Relaxed point defects in Cd2SnGeP4 (I-4)

Each is one defect in a periodic cell, named by the atoms that it adds and removes. Nearby atoms may have rearranged, and its site needn't be the most stable one. Unless it was free, the lattice is the bulk crystal's, which may come from another functional.

One interstitial H atom (Cd8Ge4HP16Sn4), relaxed in r2SCAN with the lattice free:
33
Lattice="5.8608 5.8688 0.0571 5.8737 -5.882 -0.0633 -0.0134 17.5102 -11.1692" pbc="T T T"
Cd 5.865 11.68 -11.189
P 4.278 16.116 -9.755
P 7.428 18.85 -9.784
P 7.44 13.051 -9.713
P 10.115 16.128 -9.724
Cd 5.88 8.651 -8.566
Ge 8.786 11.586 -8.47
Ge 2.909 11.653 -8.452
Cd 5.828 14.57 -8.366
P 4.372 7.023 -7.19
P 7.438 10.178 -7.184
P 1.538 10.295 -7.09
P 4.282 12.96 -7.068
Cd 3.356 8.927 -5.946
Sn 5.922 11.603 -5.693
Sn 5.916 5.785 -5.616
Cd 8.857 8.711 -5.63
H 1.562 8.273 -4.832
P 4.484 4.298 -4.168
P 7.21 7.394 -4.158
P 4.527 10.167 -4.108
P 6.954 1.404 -3.991
Cd 3.001 5.9 -2.819
Cd 8.809 5.866 -2.816
Ge 5.877 8.771 -2.789
Ge 5.79 3.023 -2.69
P 7.258 -1.597 -1.587
P 10.364 1.584 -1.488
P 4.426 1.595 -1.447
P 7.239 4.361 -1.401
Cd 5.863 -0.042 -0.093
Sn 8.776 -2.92 -0.048
Sn 8.8 2.94 -0.017
